Relaxed crystal structures

CuInSi2As4 (I-4), relaxed in r2SCAN+rVV10:
{"group": "I-4", "cell": {"a": 5.668, "c": 10.962}, "sites": [["Cu", "2a", 0, 0, 0], ["In", "2c", 0, 0.5, 0.25], ["Si", "2b", 0, 0, 0.5], ["Si", "2d", 0, 0.5, 0.75], ["As", "8g", 0.2696, 0.2302, 0.115]]}

Cs5Cu2In2ReSe10 (C2/c), relaxed in r2SCAN+rVV10:
{"group": "C2/c", "cell": {"a": 11.533, "b": 12.508, "c": 18.359, "beta": 93.74}, "sites": [["Cs", "8f", 0.8929, 0.6469, 0.0454], ["Cs", "8f", 0.6809, 0.35, 0.1423], ["Cs", "4e", 0, 0.1203, 0.25], ["Re", "4e", 0, 0.4889, 0.25], ["Cu", "8f", 0.6759, -0.0102, 0.1542], ["In", "8f", 0.8839, -0.0002, 0.0544], ["Se", "8f", 0.077, 0.1115, 0.0635], ["Se", "8f", 0.8559, 0.8791, 0.1647], ["Se", "8f", 0.6926, 0.1027, 0.0439], ["Se", "8f", 0.5055, 0.8826, 0.1475], ["Se", "8f", 0.6622, 0.0973, 0.26]]}

Zr5Pt2Cu3In3Sn2 (C2), relaxed in r2SCAN+rVV10:
{"group": "C2", "cell": {"a": 14.005, "b": 6.26, "c": 9.892, "beta": 134.97}, "sites": [["Cu", "2a", 0, 0, 0], ["Cu", "4c", 0.8998, 0.4943, 0.6015], ["Pt", "4c", 0.2996, 0.4959, 0.1982], ["In", "2b", 0, 0.7332, 0.5], ["Sn", "4c", 0.4067, 0.7473, 0.1042], ["In", "4c", 0.8016, 0.7517, 0.6982], ["Zr", "2b", 0, 0.2435, 0.5], ["Zr", "4c", 0.4021, 0.2477, 0.1009], ["Zr", "4c", 0.7968, 0.2455, 0.696]]}

Hf5Pt2Cu3In3Sn2 (C2), relaxed in r2SCAN+rVV10:
{"group": "C2", "cell": {"a": 13.924, "b": 6.224, "c": 9.832, "beta": 134.98}, "sites": [["Cu", "2a", 0, 0, 0], ["Cu", "4c", 0.8997, 0.4937, 0.6016], ["Pt", "4c", 0.2997, 0.4954, 0.1982], ["In", "2b", 0, 0.7301, 0.5], ["Sn", "4c", 0.4076, 0.7469, 0.1048], ["In", "4c", 0.802, 0.7523, 0.6984], ["Hf", "2b", 0, 0.2419, 0.5], ["Hf", "4c", 0.4018, 0.2472, 0.1004], ["Hf", "4c", 0.7961, 0.2459, 0.6953]]}

Hf5Pt2Cu3In3Sn2 (R3m), relaxed in r2SCAN+rVV10:
{"group": "R3m", "cell": {"a": 4.4, "c": 53.837}, "sites": [["Cu", "3a", 0, 0, 0], ["Cu", "3a", 0, 0, 0.1993], ["Cu", "3a", 0, 0, 0.8008], ["Pt", "3a", 0, 0, 0.4001], ["Pt", "3a", 0, 0, 0.5993], ["Sn", "3a", 0, 0, 0.0489], ["Sn", "3a", 0, 0, 0.2481], ["In", "3a", 0, 0, 0.4517], ["In", "3a", 0, 0, 0.6509], ["In", "3a", 0, 0, 0.8497], ["Hf", "3a", 0, 0, 0.15], ["Hf", "3a", 0, 0, 0.3494], ["Hf", "3a", 0, 0, 0.5486], ["Hf", "3a", 0, 0, 0.7511], ["Hf", "3a", 0, 0, 0.9503]]}

Hf5Pt2Cu3In3Sn2 (Cm), relaxed in r2SCAN+rVV10:
{"group": "Cm", "cell": {"a": 14.582, "b": 4.402, "c": 10.773, "beta": 119.43}, "sites": [["Cu", "2a", 0, 0, 0], ["Cu", "2a", 0.7999, 0, 0.1982], ["Cu", "2a", 0.3999, 0, 0.599], ["Pt", "2a", 0.5981, 0, 0.3954], ["Pt", "2a", 0.1975, 0, 0.7964], ["Sn", "2a", -0.006, 0, 0.2399], ["Sn", "2a", 0.5932, 0, 0.6451], ["In", "2a", 0.8047, 0, 0.45], ["In", "2a", 0.4039, 0, 0.8511], ["In", "2a", 0.1997, 0, 0.0536], ["Hf", "2a", -0.0021, 0, 0.7509], ["Hf", "2a", 0.7981, 0, 0.946], ["Hf", "2a", 0.6017, 0, 0.1474], ["Hf", "2a", 0.3967, 0, 0.3472], ["Hf", "2a", 0.2012, 0, 0.5475]]}

Hf5Pt2Cu3In3Sn2 (Cm), relaxed in r2SCAN:
{"group": "Cm", "cell": {"a": 14.637, "b": 4.417, "c": 10.813, "beta": 119.44}, "sites": [["Cu", "2a", 0, 0, 0], ["Cu", "2a", 0.7999, 0, 0.1983], ["Cu", "2a", 0.3999, 0, 0.599], ["Pt", "2a", 0.5981, 0, 0.3954], ["Pt", "2a", 0.1975, 0, 0.7964], ["Sn", "2a", -0.006, 0, 0.2399], ["Sn", "2a", 0.5933, 0, 0.6451], ["In", "2a", 0.8048, 0, 0.4502], ["In", "2a", 0.4039, 0, 0.8511], ["In", "2a", 0.1997, 0, 0.0537], ["Hf", "2a", -0.0019, 0, 0.751], ["Hf", "2a", 0.7979, 0, 0.9457], ["Hf", "2a", 0.6017, 0, 0.1478], ["Hf", "2a", 0.3968, 0, 0.3473], ["Hf", "2a", 0.201, 0, 0.5474]]}

Ti5Pt2Cu3In3Sn2 (Cm), relaxed in r2SCAN:
{"group": "Cm", "cell": {"a": 14.281, "b": 4.303, "c": 10.54, "beta": 119.45}, "sites": [["Cu", "2a", 0, 0, 0], ["Cu", "2a", 0.7994, 0, 0.1991], ["Cu", "2a", 0.3987, 0, 0.5993], ["Pt", "2a", 0.5983, 0, 0.3964], ["Pt", "2a", 0.1984, 0, 0.7979], ["Sn", "2a", -0.0077, 0, 0.2382], ["Sn", "2a", 0.5919, 0, 0.6457], ["In", "2a", 0.8054, 0, 0.4513], ["In", "2a", 0.4052, 0, 0.8518], ["In", "2a", 0.1997, 0, 0.0562], ["Ti", "2a", -0.0004, 0, 0.7524], ["Ti", "2a", 0.7968, 0, 0.9442], ["Ti", "2a", 0.6017, 0, 0.1504], ["Ti", "2a", 0.3978, 0, 0.3482], ["Ti", "2a", 0.1994, 0, 0.5479]]}

Hf5Pt2Cu3In3Pb2 (Cm), relaxed in r2SCAN+rVV10:
{"group": "Cm", "cell": {"a": 14.675, "b": 4.425, "c": 10.836, "beta": 119.41}, "sites": [["Cu", "2a", 0, 0, 0], ["Cu", "2a", 0.7969, 0, 0.202], ["Cu", "2a", 0.3966, 0, 0.6021], ["Pt", "2a", 0.6015, 0, 0.4001], ["Pt", "2a", 0.2008, 0, 0.8055], ["Pb", "2a", -0.008, 0, 0.2412], ["Pb", "2a", 0.5913, 0, 0.6485], ["In", "2a", 0.8053, 0, 0.4544], ["In", "2a", 0.4042, 0, 0.8547], ["In", "2a", 0.1995, 0, 0.0582], ["Hf", "2a", -0.0019, 0, 0.7557], ["Hf", "2a", 0.7978, 0, 0.9495], ["Hf", "2a", 0.6018, 0, 0.1508], ["Hf", "2a", 0.3961, 0, 0.3508], ["Hf", "2a", 0.2015, 0, 0.5523]]}

Hf5Pt2Cu3In3Sn2 (P63mc), relaxed in r2SCAN+rVV10:
{"group": "P6_3mc", "cell": {"a": 4.407, "c": 33.84}, "sites": [["Hf", "2a", 0, 0, 0], ["Hf", "2a", 0, 0, 0.1], ["Hf", "2a", 0, 0, 0.2016], ["Hf", "2a", 0, 0, 0.3011], ["Hf", "2a", 0, 0, 0.3989], ["Cu", "2b", "1/3", "2/3", 0.0673], ["Cu", "2b", "1/3", "2/3", 0.2691], ["Pt", "2b", "1/3", "2/3", 0.4689], ["Pt", "2b", "1/3", "2/3", 0.6701], ["Cu", "2b", "1/3", "2/3", 0.8648], ["Sn", "2b", "1/3", "2/3", 0.1458], ["In", "2b", "1/3", "2/3", 0.3477], ["In", "2b", "1/3", "2/3", 0.55], ["In", "2b", "1/3", "2/3", 0.7517], ["Sn", "2b", "1/3", "2/3", 0.944]]}
